Relaxed structures from a DFT study of gaseous Ru(NMe2); name: (dimethylamido)ruthenium

They can include metastable forms and fragments. An ion may have rearranged or come apart. Learned potentials proposed many of the starting structures.

The neutral form of Ru(NMe2) (2 C, 6 H, 1 N and 1 Ru atoms, quartet), relaxed in ωB97X-D3(BJ):
10
pbc="F F F"
Ru 1.407 -1.801 0.931
C 0.435 0.046 -1.144
N 0.329 -0.423 0.218
C -0.683 0.271 0.98
H -0.512 -0.084 -1.691
H 0.696 1.115 -1.185
H 1.21 -0.509 -1.678
H -0.475 1.351 1.039
H -0.726 -0.119 1.999
H -1.681 0.152 0.53

The cation of Ru(NMe2) (2 C, 6 H, 1 N and 1 Ru atoms, charge +1, quintet), relaxed in ωB97X-D3(BJ):
10
pbc="F F F"
Ru -1.9 -0.191 -1.592
C -0.569 0.568 0.946
N -0.429 -0.07 -0.35
C 0.91 -0.531 -0.664
H -1.582 0.948 1.089
H 0.143 1.395 1.038
H -0.354 -0.16 1.736
H 0.958 -0.934 -1.676
H 1.199 -1.319 0.041
H 1.624 0.294 -0.568

The anion of Ru(NMe2) (2 C, 6 H, 1 N and 1 Ru atoms, charge -1, triplet), relaxed in ωB97X-D3(BJ):
10
pbc="F F F"
Ru 1.488 -1.77 1.003
C 0.444 0.046 -1.125
N 0.343 -0.411 0.232
C -0.702 0.26 0.952
H -0.493 -0.117 -1.696
H 0.664 1.131 -1.189
H 1.246 -0.487 -1.641
H -0.542 1.356 1.001
H -0.751 -0.116 1.977
H -1.698 0.108 0.488
